Relaxed structures from a DFT study of Sb on Hf's site in HfZrO4 (Pc)

They can include metastable forms and reference structures, such as a clean host or a free molecule. Learned potentials proposed many of the starting structures, and made any amorphous part.

A periodic cell (Hf23O96SbZr24, charge +1), relaxed in HSE06:
144
Lattice="-5.2703 -10.0914 5.0721 -5.2277 5.0457 -10.1443 5.2845 -5.0457 -10.1443" pbc="T T T"
Zr -0.085 -1.188 -17.76
O -1.504 -4.982 -16.568
O -1.356 0.082 -16.456
O -0.651 -2.342 -15.895
Hf -2.44 -6.229 -15.238
Hf -2.434 -1.207 -15.181
Sb 0.343 -3.812 -15.091
O -1.053 -4.821 -14.076
O -3.755 -5.198 -13.942
O -3.79 -0.19 -13.946
O -1.165 0.18 -13.936
O -4.497 -7.896 -13.426
O -1.879 -7.173 -13.399
O -4.522 -2.853 -13.413
O 0.74 -2.852 -13.402
O -1.886 -2.169 -13.387
Zr -2.743 -8.884 -12.675
Zr -5.378 -6.232 -12.666
Zr -0.103 -6.239 -12.668
Zr -2.769 -3.833 -12.659
Zr -2.754 1.185 -12.668
Zr 2.579 -3.847 -12.616
Zr -0.136 -1.139 -12.639
O -1.378 -4.86 -11.457
O -3.998 -10.289 -11.395
O -1.372 -9.89 -11.401
O -4.02 -5.226 -11.398
O 1.262 -5.228 -11.409
O 3.889 -4.878 -11.374
O -4.011 -0.19 -11.385
O -1.386 0.186 -11.389
O -3.323 -7.903 -10.871
O -5.961 -7.272 -10.887
O -0.688 -7.227 -10.881
O -3.328 -2.856 -10.865
O 1.926 -2.841 -10.877
O -5.964 -2.202 -10.888
O -0.698 -2.187 -10.857
O -3.32 2.191 -10.868
Hf -2.43 -6.212 -10.157
Hf -2.407 -11.222 -10.122
Hf -5.053 -8.926 -10.131
Hf 0.204 -8.909 -10.138
Hf 2.833 -6.24 -10.12
Hf -5.071 -3.87 -10.131
Hf 0.208 -3.868 -10.143
Hf -2.433 -1.178 -10.123
Hf -5.054 1.169 -10.135
O -3.807 -10.269 -8.86
O -1.18 -9.909 -8.874
O -3.807 -5.231 -8.88
O 1.459 -5.219 -8.876
O -6.432 -4.884 -8.875
O -1.18 -4.866 -8.905
O 4.093 -4.871 -8.856
O -6.433 0.174 -8.905
O -1.183 0.188 -8.86
O -3.799 -0.193 -8.83
O 0.714 -7.901 -8.353
O -1.914 -7.219 -8.353
O -7.164 -2.201 -8.374
O -1.909 -12.264 -8.336
O -4.542 -7.917 -8.34
O -7.162 -7.231 -8.334
O 3.367 -7.229 -8.323
O -4.543 -2.87 -8.345
O 0.733 -2.872 -8.335
O -1.898 -2.182 -8.337
O -4.517 2.182 -8.34
Zr -0.139 -11.275 -7.595
Zr -2.768 -8.89 -7.588
Zr 2.481 -8.918 -7.601
Zr -5.393 -6.232 -7.597
Zr -0.144 -6.224 -7.613
Zr -8.02 -3.87 -7.608
Zr -2.778 -3.861 -7.618
Zr 2.502 -3.878 -7.586
Zr -5.444 -1.186 -7.595
Zr -0.137 -1.191 -7.598
Zr -2.766 1.187 -7.604
O -4.035 -10.263 -6.312
O 1.168 -10.269 -6.318
O -1.42 -9.91 -6.322
O -9.276 -5.234 -6.32
O -4.023 -5.215 -6.333
O 1.23 -5.242 -6.329
O -6.656 -4.87 -6.332
O -1.399 -4.851 -6.343
O -4.171 -0.065 -6.279
O -1.445 0.158 -6.318
O -0.733 -12.307 -5.812
O -3.348 -7.886 -5.798
O 1.914 -7.906 -5.794
O -5.967 -7.231 -5.782
O -0.719 -7.235 -5.813
O -8.61 -2.854 -5.816
O 1.929 -2.875 -5.792
O -3.354 -2.81 -5.828
O -5.987 -2.221 -5.809
O -0.697 -2.194 -5.78
O -3.338 2.181 -5.72
Hf 0.189 -13.962 -5.063
Hf -2.443 -11.26 -5.053
Hf 0.171 -8.908 -5.063
Hf -7.7 -6.22 -5.067
Hf -2.442 -6.213 -5.074
Hf -5.075 -3.87 -5.079
Hf 0.191 -3.887 -5.074
Hf -5.072 -8.904 -5.05
Hf -2.41 -1.209 -5.038
O -3.818 -10.266 -3.789
O -1.18 -9.924 -3.796
O -9.076 -5.222 -3.791
O -3.822 -5.219 -3.805
O -6.452 -4.85 -3.8
O -1.196 -4.865 -3.811
O -3.78 -0.103 -3.815
O -1.163 0.171 -3.777
O -1.913 -12.286 -3.268
O -4.553 -7.907 -3.257
O -1.923 -7.229 -3.278
O 0.707 -2.88 -3.265
O -4.528 -2.842 -3.291
O -1.919 -2.173 -3.257
O -7.188 -7.218 -3.25
Zr -2.783 -8.902 -2.515
Zr -5.411 -6.223 -2.529
Zr -0.162 -6.226 -2.525
Zr -2.778 -3.875 -2.529
Zr -0.127 -1.198 -2.516
O -1.422 -9.925 -1.253
O -4.04 -5.226 -1.262
O -1.412 -4.865 -1.27
O -4.057 -10.277 -1.247
O -3.366 -7.9 -0.726
O -6.004 -7.244 -0.731
O -3.35 -2.856 -0.729
O -0.718 -2.202 -0.714
Hf -2.46 -11.277 0.008
Hf -5.09 -8.913 0.014
Hf -2.461 -6.221 -0.003
O -3.826 -10.278 1.275
O -3.84 -5.229 1.268
O -4.566 -7.914 1.802

A periodic cell (Hf23O96SbZr24, charge -1), relaxed in HSE06:
144
Lattice="-5.2703 -10.0914 5.0721 -5.2277 5.0457 -10.1443 5.2845 -5.0457 -10.1443" pbc="T T T"
Zr -0.109 -1.164 -17.759
O -1.537 -5.044 -16.596
O -1.376 0.253 -16.485
O -0.642 -1.984 -15.89
Hf -2.434 -6.232 -15.195
Sb 0.241 -3.699 -15.157
Hf -2.431 -1.147 -15.219
O -3.803 -0.17 -13.952
O -3.844 -5.247 -13.948
O -1.287 -4.923 -13.864
O -1.186 0.211 -13.943
O -4.528 -7.921 -13.406
O -1.882 -7.278 -13.407
O -4.514 -2.868 -13.413
O 0.759 -2.838 -13.352
O -1.889 -2.172 -13.412
Zr -2.751 -8.92 -12.67
Zr -5.38 -6.224 -12.675
Zr -0.133 -6.219 -12.679
Zr -2.756 -3.882 -12.684
Zr 2.524 -3.889 -12.655
Zr -0.155 -1.145 -12.663
Zr -2.762 1.193 -12.675
O -3.994 -10.263 -11.41
O -1.367 -9.897 -11.401
O -4.002 -5.227 -11.4
O 1.243 -5.232 -11.38
O 3.879 -4.87 -11.396
O -1.374 -4.846 -11.367
O -4.01 -0.182 -11.426
O -1.389 0.191 -11.398
O -3.319 -7.898 -10.858
O -0.69 -7.228 -10.853
O -3.319 -2.858 -10.854
O -5.939 -2.189 -10.882
O -0.688 -2.177 -10.864
O -3.323 2.191 -10.864
O -5.937 -7.217 -10.85
O 1.94 -2.869 -10.842
Hf -2.405 -11.244 -10.132
Hf -5.058 -8.916 -10.149
Hf 0.204 -8.915 -10.147
Hf -2.425 -6.215 -10.132
Hf 2.825 -6.229 -10.125
Hf -5.05 -3.861 -10.128
Hf 0.193 -3.87 -10.136
Hf -2.434 -1.181 -10.141
Hf -5.057 1.168 -10.143
O -3.818 -10.271 -8.877
O -1.185 -9.902 -8.872
O -3.803 -5.222 -8.869
O 1.443 -5.228 -8.866
O -6.426 -4.876 -8.878
O -1.179 -4.865 -8.859
O 4.07 -4.858 -8.883
O -3.816 -0.158 -8.932
O -6.436 0.183 -8.901
O -1.182 0.171 -8.875
O -7.148 -2.221 -8.385
O -1.91 -12.274 -8.334
O -4.544 -7.917 -8.331
O 0.702 -7.919 -8.34
O -7.172 -7.212 -8.325
O -1.92 -7.218 -8.324
O 3.345 -7.218 -8.307
O -4.535 -2.872 -8.313
O 0.714 -2.865 -8.329
O -1.907 -2.178 -8.336
O -4.542 2.17 -8.303
Zr -0.15 -11.282 -7.601
Zr -2.776 -8.906 -7.599
Zr 2.468 -8.933 -7.61
Zr -5.394 -6.227 -7.603
Zr -0.141 -6.229 -7.605
Zr -8.015 -3.865 -7.606
Zr -2.769 -3.853 -7.582
Zr 2.483 -3.853 -7.608
Zr -5.399 -1.169 -7.566
Zr -0.132 -1.174 -7.598
Zr -2.763 1.136 -7.607
O -3.822 -0.387 -6.454
O -4.039 -10.271 -6.327
O 1.154 -10.257 -6.326
O -1.43 -9.915 -6.33
O -9.278 -5.236 -6.33
O -4.024 -5.25 -6.328
O 1.23 -5.228 -6.331
O -6.65 -4.867 -6.328
O -1.386 -4.868 -6.331
O -1.324 0.224 -6.323
O -0.718 -12.29 -5.789
O -3.336 -7.907 -5.785
O 1.95 -7.911 -5.782
O -5.962 -7.241 -5.794
O -0.706 -7.236 -5.799
O -8.598 -2.862 -5.803
O 1.919 -2.854 -5.786
O -5.942 -2.206 -5.767
O -0.702 -2.185 -5.803
O -3.264 2.202 -5.8
O -3.29 -2.934 -5.718
Hf 0.191 -13.965 -5.072
Hf -2.452 -11.271 -5.067
Hf -5.073 -8.913 -5.06
Hf 0.17 -8.915 -5.065
Hf -7.689 -6.229 -5.061
Hf -2.443 -6.217 -5.071
Hf -5.063 -3.878 -5.051
Hf 0.18 -3.866 -5.072
Hf -2.436 -1.169 -5.079
O -3.827 -10.275 -3.803
O -1.208 -9.906 -3.805
O -9.078 -5.23 -3.809
O -3.821 -5.249 -3.796
O -6.446 -4.889 -3.799
O -1.195 -4.871 -3.812
O -1.176 0.173 -3.799
O -3.769 -0.231 -3.739
O -1.925 -12.255 -3.251
O -4.548 -7.927 -3.257
O -7.165 -7.24 -3.263
O -1.918 -7.228 -3.272
O 0.707 -2.867 -3.266
O -4.558 -2.89 -3.231
O -1.899 -2.196 -3.239
Zr -2.773 -8.912 -2.531
Zr -5.404 -6.24 -2.522
Zr -0.151 -6.227 -2.538
Zr -2.782 -3.864 -2.536
Zr -0.152 -1.188 -2.524
O -4.009 -10.285 -1.26
O -1.396 -9.898 -1.259
O -4.027 -5.231 -1.258
O -1.401 -4.86 -1.272
O -3.341 -7.904 -0.732
O -5.944 -7.203 -0.691
O -3.339 -2.867 -0.702
O -0.715 -2.178 -0.696
Hf -2.447 -11.264 0.002
Hf -5.07 -8.915 0.003
Hf -2.443 -6.223 0.001
O -3.826 -10.269 1.266
O -3.845 -5.247 1.265
O -4.565 -7.921 1.822

A periodic cell (Hf23O96SbZr24, charge +1), relaxed in DD-r2SCAN (20.5% exact exchange):
144
Lattice="-5.2573 -10.0683 5.0593 -5.2122 5.0342 -10.1186 5.2723 -5.0342 -10.1186" pbc="T T T"
Zr -0.08 -1.183 -17.715
O -1.475 -4.953 -16.513
O -1.339 0.09 -16.412
O -0.641 -2.331 -15.843
Hf -2.426 -6.21 -15.197
Sb 0.34 -3.808 -15.054
Hf -2.422 -1.2 -15.143
O -1.055 -4.799 -14.035
O -3.749 -5.193 -13.909
O -3.783 -0.195 -13.912
O -1.164 0.187 -13.902
O -4.49 -7.888 -13.379
O -1.878 -7.144 -13.353
O -4.513 -2.857 -13.366
O 0.733 -2.856 -13.363
O -1.884 -2.153 -13.343
Zr -2.731 -8.865 -12.642
Zr -5.359 -6.214 -12.634
Zr -0.098 -6.222 -12.634
Zr -2.753 -3.827 -12.629
Zr 2.574 -3.838 -12.587
Zr -0.129 -1.136 -12.608
Zr -2.741 1.182 -12.635
O -3.976 -10.268 -11.365
O -1.357 -9.863 -11.37
O -3.995 -5.217 -11.368
O 1.271 -5.218 -11.378
O -1.361 -4.844 -11.423
O -3.989 -0.192 -11.355
O -1.37 0.191 -11.359
O 3.89 -4.861 -11.346
O -3.306 -7.888 -10.828
O -5.938 -7.249 -10.845
O -0.679 -7.206 -10.838
O -3.31 -2.853 -10.824
O 1.927 -2.836 -10.837
O -5.94 -2.191 -10.845
O -0.688 -2.177 -10.817
O -3.303 2.183 -10.825
Hf -2.399 -11.195 -10.097
Hf -5.037 -8.906 -10.105
Hf 0.207 -8.889 -10.11
Hf -2.42 -6.195 -10.129
Hf 2.829 -6.22 -10.095
Hf -5.052 -3.862 -10.106
Hf 0.21 -3.861 -10.116
Hf -2.422 -1.171 -10.098
Hf -5.037 1.166 -10.108
O -1.181 -9.877 -8.854
O -3.802 -5.226 -8.859
O 1.451 -5.213 -8.855
O -6.42 -4.863 -8.855
O -1.182 -4.845 -8.882
O -6.42 0.183 -8.879
O -3.801 -10.252 -8.84
O 4.077 -4.85 -8.836
O -3.793 -0.198 -8.809
O -1.184 0.196 -8.84
O -1.909 -12.222 -8.303
O -4.534 -7.909 -8.307
O 0.708 -7.893 -8.318
O -7.148 -7.201 -8.302
O -1.912 -7.19 -8.318
O 3.352 -7.199 -8.291
O -4.535 -2.872 -8.313
O 0.726 -2.875 -8.302
O -7.149 -2.181 -8.338
O -1.897 -2.165 -8.304
O -4.511 2.167 -8.308
Zr -0.133 -11.245 -7.576
Zr -2.756 -8.871 -7.569
Zr 2.481 -8.897 -7.581
Zr -5.374 -6.215 -7.577
Zr -0.138 -6.207 -7.591
Zr -7.995 -3.861 -7.588
Zr -2.765 -3.853 -7.598
Zr 2.5 -3.868 -7.566
Zr -5.421 -1.18 -7.574
Zr -0.132 -1.185 -7.578
Zr -2.755 1.186 -7.583
O -4.011 -10.241 -6.296
O 1.182 -10.247 -6.302
O -1.402 -9.882 -6.305
O -9.241 -5.223 -6.304
O -4.001 -5.206 -6.315
O 1.239 -5.232 -6.311
O -6.627 -4.852 -6.314
O -1.384 -4.834 -6.324
O -4.146 -0.068 -6.258
O -1.43 0.163 -6.301
O -0.723 -12.271 -5.782
O -3.332 -7.871 -5.769
O 1.916 -7.89 -5.765
O -5.944 -7.208 -5.753
O -0.709 -7.213 -5.782
O 1.929 -2.87 -5.762
O -8.579 -2.849 -5.787
O -3.34 -2.806 -5.801
O -5.964 -2.208 -5.778
O -0.69 -2.183 -5.751
O -3.329 2.172 -5.689
Hf 0.175 -8.889 -5.05
Hf -7.678 -6.201 -5.053
Hf -2.433 -6.195 -5.06
Hf -5.059 -3.862 -5.065
Hf 0.192 -3.877 -5.06
Hf 0.191 -13.93 -5.049
Hf -2.434 -11.23 -5.04
Hf -5.056 -8.885 -5.037
Hf -2.405 -1.199 -5.027
O -3.813 -10.248 -3.782
O -1.183 -9.891 -3.788
O -9.057 -5.215 -3.784
O -3.817 -5.213 -3.797
O -6.439 -4.83 -3.792
O -1.197 -4.844 -3.801
O -3.782 -0.109 -3.808
O -1.168 0.181 -3.771
O -1.923 -7.198 -3.257
O -4.522 -2.846 -3.27
O -1.914 -12.245 -3.248
O -4.547 -7.899 -3.237
O -7.176 -7.188 -3.229
O 0.699 -2.883 -3.243
O -1.922 -2.153 -3.238
Zr -2.772 -8.882 -2.509
Zr -5.393 -6.206 -2.522
Zr -0.158 -6.209 -2.518
Zr -2.767 -3.865 -2.521
Zr -0.126 -1.191 -2.51
O -4.02 -5.217 -1.257
O -1.398 -4.848 -1.263
O -4.035 -10.256 -1.244
O -1.407 -9.896 -1.249
O -3.351 -7.884 -0.71
O -5.985 -7.224 -0.716
O -3.336 -2.851 -0.713
O -0.711 -2.191 -0.699
Hf -2.452 -11.247 0.009
Hf -5.075 -8.894 0.014
Hf -2.452 -6.203 -0.001
O -3.823 -10.26 1.269
O -3.835 -5.222 1.263
O -4.561 -7.906 1.808

A periodic cell (Hf23O96SbZr24, charge -1), relaxed in DD-r2SCAN (20.5% exact exchange):
144
Lattice="-5.2573 -10.0683 5.0593 -5.2122 5.0342 -10.1186 5.2723 -5.0342 -10.1186" pbc="T T T"
Zr -0.103 -1.157 -17.715
O -1.541 -5.044 -16.564
O -1.36 0.256 -16.446
O -3.257 -2.862 -15.872
O -0.62 -1.96 -15.817
Hf -2.428 -6.214 -15.157
Hf -2.424 -1.14 -15.18
Sb 0.242 -3.678 -15.123
O -3.839 -5.24 -13.916
O -3.798 -0.175 -13.921
O -1.189 0.222 -13.911
O -1.286 -4.897 -13.839
O -4.52 -7.913 -13.364
O -1.883 -7.244 -13.36
O -4.509 -2.87 -13.37
O -1.893 -2.151 -13.365
O 0.744 -2.846 -13.324
Zr -0.129 -6.199 -12.654
Zr -2.746 -3.871 -12.653
Zr -2.739 -8.899 -12.641
Zr -5.363 -6.208 -12.644
Zr 2.521 -3.882 -12.628
Zr -0.152 -1.138 -12.636
Zr -2.751 1.191 -12.644
O -3.97 -10.242 -11.382
O -1.353 -9.868 -11.373
O -3.982 -5.218 -11.371
O 1.251 -5.222 -11.354
O 3.878 -4.854 -11.369
O -3.988 -0.184 -11.398
O -1.375 0.197 -11.371
O -1.361 -4.831 -11.343
O -3.305 -7.883 -10.818
O -5.916 -7.197 -10.81
O -0.682 -7.205 -10.813
O -3.306 -2.854 -10.813
O 1.937 -2.863 -10.811
O -5.918 -2.178 -10.846
O -0.682 -2.168 -10.829
O -3.308 2.183 -10.823
Hf -2.397 -11.214 -10.108
Hf -5.043 -8.897 -10.125
Hf 0.205 -8.895 -10.124
Hf -2.417 -6.197 -10.109
Hf 2.819 -6.211 -10.101
Hf -5.036 -3.852 -10.103
Hf 0.194 -3.862 -10.114
Hf -2.427 -1.175 -10.118
Hf -5.043 1.164 -10.118
O -3.815 -10.254 -8.859
O -1.189 -9.87 -8.854
O -3.798 -5.215 -8.851
O -6.414 -4.857 -8.859
O 4.053 -4.838 -8.865
O -3.813 -0.163 -8.914
O -6.427 0.193 -8.883
O -1.186 0.179 -8.858
O 1.434 -5.221 -8.85
O -1.182 -4.844 -8.843
O -7.132 -2.207 -8.361
O -1.915 -12.233 -8.302
O -4.54 -7.91 -8.301
O 0.692 -7.91 -8.31
O -7.16 -7.182 -8.293
O -1.922 -7.188 -8.294
O 3.33 -7.186 -8.269
O -4.529 -2.875 -8.28
O 0.707 -2.868 -8.302
O -1.905 -2.163 -8.309
O -4.537 2.154 -8.266
Zr -0.148 -11.253 -7.583
Zr -2.766 -8.886 -7.582
Zr 2.461 -8.913 -7.594
Zr -5.377 -6.21 -7.585
Zr -0.139 -6.211 -7.589
Zr -7.991 -3.856 -7.589
Zr -2.759 -3.843 -7.565
Zr 2.479 -3.845 -7.591
Zr -0.129 -1.168 -7.581
Zr -2.754 1.131 -7.588
Zr -5.382 -1.163 -7.547
O -3.788 -0.406 -6.448
O -4.021 -10.25 -6.313
O 1.152 -10.234 -6.309
O -1.421 -9.888 -6.314
O -9.243 -5.227 -6.313
O -4.004 -5.241 -6.314
O 1.236 -5.218 -6.317
O -6.623 -4.85 -6.313
O -1.373 -4.852 -6.317
O -1.308 0.23 -6.309
O -0.713 -12.257 -5.762
O -3.324 -7.891 -5.758
O -5.942 -7.218 -5.767
O -0.699 -7.213 -5.774
O -8.571 -2.857 -5.778
O 1.919 -2.851 -5.76
O -0.694 -2.176 -5.779
O -3.249 2.189 -5.767
O -3.271 -2.937 -5.684
O -5.919 -2.195 -5.736
Hf 0.19 -13.934 -5.061
Hf -2.446 -11.242 -5.057
Hf 0.169 -8.895 -5.053
Hf -2.437 -6.199 -5.061
Hf 0.18 -3.859 -5.061
Hf -2.426 -1.166 -5.066
Hf -5.059 -8.893 -5.049
Hf -7.669 -6.211 -5.049
Hf -5.049 -3.87 -5.039
O -3.824 -10.257 -3.799
O -1.212 -9.876 -3.8
O -9.062 -5.225 -3.802
O -3.819 -5.245 -3.79
O -6.437 -4.868 -3.793
O -1.199 -4.851 -3.808
O -1.178 0.18 -3.793
O -3.765 -0.236 -3.738
O -1.921 -7.199 -3.256
O -1.927 -12.216 -3.235
O -4.544 -7.92 -3.238
O -7.154 -7.211 -3.243
O -4.553 -2.894 -3.211
O 0.698 -2.87 -3.249
O -1.899 -2.179 -3.216
Zr -2.765 -8.892 -2.526
Zr -5.388 -6.223 -2.517
Zr -0.15 -6.21 -2.534
Zr -2.774 -3.856 -2.532
Zr -0.148 -1.183 -2.518
O -3.988 -10.265 -1.257
O -1.384 -9.871 -1.256
O -4.008 -5.221 -1.256
O -1.387 -4.843 -1.27
O -3.329 -7.888 -0.719
O -5.924 -7.18 -0.675
O -3.324 -2.865 -0.684
O -0.707 -2.165 -0.677
Hf -2.441 -11.235 0.001
Hf -5.056 -8.896 0.002
Hf -2.437 -6.204 -0.001
O -3.824 -10.252 1.259
O -3.844 -5.243 1.259
O -4.562 -7.913 1.829

A periodic cell (Hf23O96SbZr24, charge +1), relaxed in r2SCAN:
144
Lattice="-5.2808 -10.1022 5.078 -5.2348 5.0511 -10.1561 5.2962 -5.0511 -10.1561" pbc="T T T"
Zr -0.077 -1.184 -17.784
O -1.467 -4.953 -16.558
O -1.348 0.095 -16.472
O -0.646 -2.319 -15.9
Hf -2.434 -6.231 -15.254
Hf -2.432 -1.2 -15.202
Sb 0.332 -3.826 -15.118
O -1.07 -4.82 -14.07
O -3.763 -5.215 -13.96
O -3.796 -0.197 -13.962
O -1.166 0.193 -13.954
O -4.515 -7.919 -13.429
O -1.891 -7.168 -13.403
O -4.537 -2.871 -13.416
O 0.733 -2.867 -13.408
O -1.896 -2.158 -13.394
Zr -2.742 -8.896 -12.691
Zr -5.381 -6.234 -12.685
Zr -0.097 -6.247 -12.68
Zr -2.763 -3.841 -12.678
Zr -0.128 -1.139 -12.66
Zr -2.753 1.188 -12.684
Zr 2.584 -3.851 -12.638
O -1.371 -4.86 -11.457
O -3.995 -10.301 -11.406
O -1.365 -9.896 -11.41
O -4.016 -5.236 -11.408
O 1.273 -5.236 -11.416
O 3.904 -4.876 -11.386
O -4.009 -0.193 -11.394
O -1.378 0.192 -11.399
O -3.321 -7.911 -10.866
O -5.964 -7.274 -10.882
O -0.682 -7.233 -10.873
O -3.325 -2.86 -10.862
O 1.938 -2.844 -10.875
O -5.966 -2.2 -10.88
O -0.691 -2.187 -10.855
O -3.318 2.193 -10.862
Hf -2.43 -6.216 -10.167
Hf 0.212 -3.874 -10.156
Hf -2.408 -11.233 -10.137
Hf -5.057 -8.935 -10.146
Hf 0.21 -8.92 -10.15
Hf 2.843 -6.241 -10.135
Hf -5.073 -3.876 -10.147
Hf -2.431 -1.176 -10.139
Hf -5.059 1.17 -10.148
O -3.814 -10.288 -8.874
O -1.182 -9.909 -8.887
O -3.814 -5.246 -8.892
O 1.462 -5.234 -8.887
O -6.444 -4.875 -8.888
O -1.182 -4.859 -8.913
O 4.1 -4.862 -8.87
O -6.443 0.185 -8.908
O -1.183 0.198 -8.874
O -3.805 -0.202 -8.845
O -7.186 -2.183 -8.364
O -1.921 -12.261 -8.333
O -4.557 -7.937 -8.338
O 0.709 -7.924 -8.347
O -7.184 -7.222 -8.332
O -1.924 -7.212 -8.348
O 3.364 -7.221 -8.324
O -4.559 -2.886 -8.343
O 0.726 -2.887 -8.334
O -1.91 -2.17 -8.335
O -4.536 2.17 -8.337
Zr -0.131 -11.283 -7.607
Zr -2.766 -8.901 -7.6
Zr 2.496 -8.925 -7.611
Zr -5.397 -6.235 -7.609
Zr -0.137 -6.228 -7.622
Zr -8.03 -3.874 -7.619
Zr -2.775 -3.867 -7.628
Zr 2.512 -3.88 -7.597
Zr -5.439 -1.186 -7.608
Zr -0.13 -1.189 -7.61
Zr -2.763 1.188 -7.616
O -4.031 -10.277 -6.317
O 1.192 -10.284 -6.323
O -1.409 -9.914 -6.326
O -9.285 -5.241 -6.325
O -4.021 -5.225 -6.336
O 1.241 -5.249 -6.331
O -6.659 -4.867 -6.334
O -1.393 -4.851 -6.343
O -4.147 -0.084 -6.286
O -1.433 0.166 -6.323
O -0.723 -12.312 -5.8
O -3.345 -7.896 -5.788
O 1.926 -7.913 -5.783
O -5.97 -7.235 -5.773
O -0.711 -7.239 -5.8
O -8.615 -2.857 -5.805
O 1.937 -2.877 -5.782
O -3.354 -2.817 -5.818
O -5.988 -2.214 -5.796
O -0.693 -2.193 -5.771
O -3.342 2.181 -5.716
Hf 0.193 -13.976 -5.071
Hf -2.443 -11.268 -5.063
Hf -5.077 -8.915 -5.059
Hf 0.178 -8.919 -5.072
Hf -7.71 -6.222 -5.075
Hf -2.442 -6.217 -5.081
Hf -5.081 -3.876 -5.087
Hf 0.194 -3.89 -5.081
Hf -2.415 -1.203 -5.052
O -3.825 -10.286 -3.796
O -1.184 -9.921 -3.803
O -9.092 -5.236 -3.8
O -3.83 -5.234 -3.811
O -1.198 -4.857 -3.814
O -6.464 -4.845 -3.807
O -3.799 -0.119 -3.821
O -1.171 0.186 -3.786
O -1.927 -12.282 -3.261
O -4.571 -7.928 -3.25
O -1.936 -7.219 -3.268
O -4.549 -2.863 -3.28
O 0.697 -2.894 -3.256
O -1.937 -2.157 -3.251
O -7.21 -7.21 -3.244
Zr -2.783 -8.912 -2.522
Zr -5.416 -6.226 -2.534
Zr -0.157 -6.23 -2.529
Zr -2.778 -3.878 -2.534
Zr -0.127 -1.194 -2.523
O -1.416 -9.928 -1.251
O -4.04 -5.236 -1.258
O -1.407 -4.863 -1.263
O -4.055 -10.292 -1.246
O -3.366 -7.908 -0.71
O -6.012 -7.251 -0.717
O -3.352 -2.858 -0.713
O -0.715 -2.2 -0.701
Hf -2.462 -11.284 0.006
Hf -5.096 -8.924 0.01
Hf -2.462 -6.224 -0.003
O -3.837 -10.297 1.273
O -3.846 -5.242 1.269
O -4.585 -7.934 1.814
